Relaxed surfaces of Cd2SSe (P-4m2)

Miller indices refer to the conventional cell with roughly a = 4.2 Å, c = 6.0 Å. A slab's termination, or an adsorbate's site, needn't be the most stable one. Unless it was free, the lattice is the bulk crystal's, which may come from another functional.

A (100) slab (8 Cd, 4 S and 4 Se atoms), relaxed in r2SCAN with the first 8 atoms held:
16
Lattice="4.2466 0 0 0 6.0017 0 0 0 29.2433" pbc="T T F"
S 0 0 11.437
Cd 2.123 1.428 11.437
Se 2.123 3.001 13.56
Cd 0 4.573 13.56
S 0 0 15.683
Cd 2.123 1.428 15.683
Se 2.123 3.001 17.807
Cd 0 4.573 17.807
S 0 5.904 7.099
Cd 2.123 1.052 7.609
Se 2.123 3.019 9.314
Cd 0 4.601 9.265
S 0 0.055 19.883
Cd 2.123 1.505 20.043
Cd 0 4.161 21.505
Se 2.123 2.913 22.265

A (112) slab (14 Cd, 7 S and 7 Se atoms), relaxed in r2SCAN:
28
Lattice="6.0057 0 0 0 8.4905 0 0 0 27.2176" pbc="T T F"
Se 3.069 2.161 6.995
S 3.018 6.314 7.166
Cd 1.925 8.458 7.706
Cd 1.777 4.258 7.762
Cd 4.455 6.3 9.236
Cd 4.38 2.174 9.279
Se 5.924 0.011 9.367
S 5.925 4.218 9.423
S 2.938 2.107 11.438
Cd 1.451 4.193 11.491
Se 2.955 6.373 11.467
Cd 1.415 0.04 11.555
Cd 4.404 2.059 13.536
Se 5.906 4.24 13.609
S 5.919 8.485 13.609
Cd 4.404 6.421 13.682
Cd 1.451 4.286 15.726
Cd 1.415 8.439 15.662
Se 2.955 2.107 15.75
S 2.938 6.372 15.78
S 5.925 4.261 17.795
Cd 4.38 6.305 17.939
Se 5.924 8.468 17.85
Cd 4.455 2.18 17.981
Cd 1.925 0.021 19.512
Cd 1.777 4.221 19.455
S 3.018 2.166 20.051
Se 3.069 6.318 20.223

A (001) slab (12 Cd, 6 S and 6 Se atoms), relaxed in r2SCAN with the first 14 atoms held:
24
Lattice="6.0057 0 0 0 6.0057 0 0 0 32.3852" pbc="T T F"
Se 3.003 0 11.619
Se 0 3.003 11.619
Cd 4.504 1.501 13.192
Cd 1.501 4.504 13.192
S 0 0 14.62
S 3.003 3.003 14.62
Cd 1.501 1.501 16.049
Cd 4.504 4.504 16.049
Se 3.003 0 17.621
Se 0 3.003 17.621
Cd 4.504 1.501 19.193
Cd 1.501 4.504 19.193
S 0 0 20.622
S 3.003 3.003 20.622
Cd 4.504 1.501 8.376
S 2.859 3.147 8.571
S 0.144 5.862 8.571
Cd 1.501 1.501 10.033
Cd 4.504 4.504 10.033
Cd 1.501 1.501 22.066
Cd 4.504 4.504 22.066
Se 3.225 0.222 23.675
Se 5.784 2.781 23.675
Cd 1.501 4.504 23.885

A (110) slab (10 Cd, 5 S and 5 Se atoms), relaxed in r2SCAN:
20
Lattice="6.0017 0 0 0 6.0057 0 0 0 29.3942" pbc="T T F"
Cd 4.468 1.573 8.446
Se 2.796 5.798 8.546
S 0.159 3.164 8.735
Cd 1.449 1.452 10.175
Cd 4.547 4.561 10.18
S 5.983 0.018 11.71
Se 3.018 2.978 11.678
Cd 4.566 1.506 13.229
Cd 1.426 4.487 13.161
S 0 3.016 14.697
Se 3.001 5.971 14.697
Cd 1.436 1.506 16.165
Cd 4.576 4.487 16.233
S 0.018 0.018 17.684
Se 2.983 2.978 17.716
Cd 4.553 1.452 19.219
Cd 1.455 4.561 19.214
S 5.843 3.164 20.659
Se 3.206 5.798 20.848
Cd 1.533 1.573 20.949
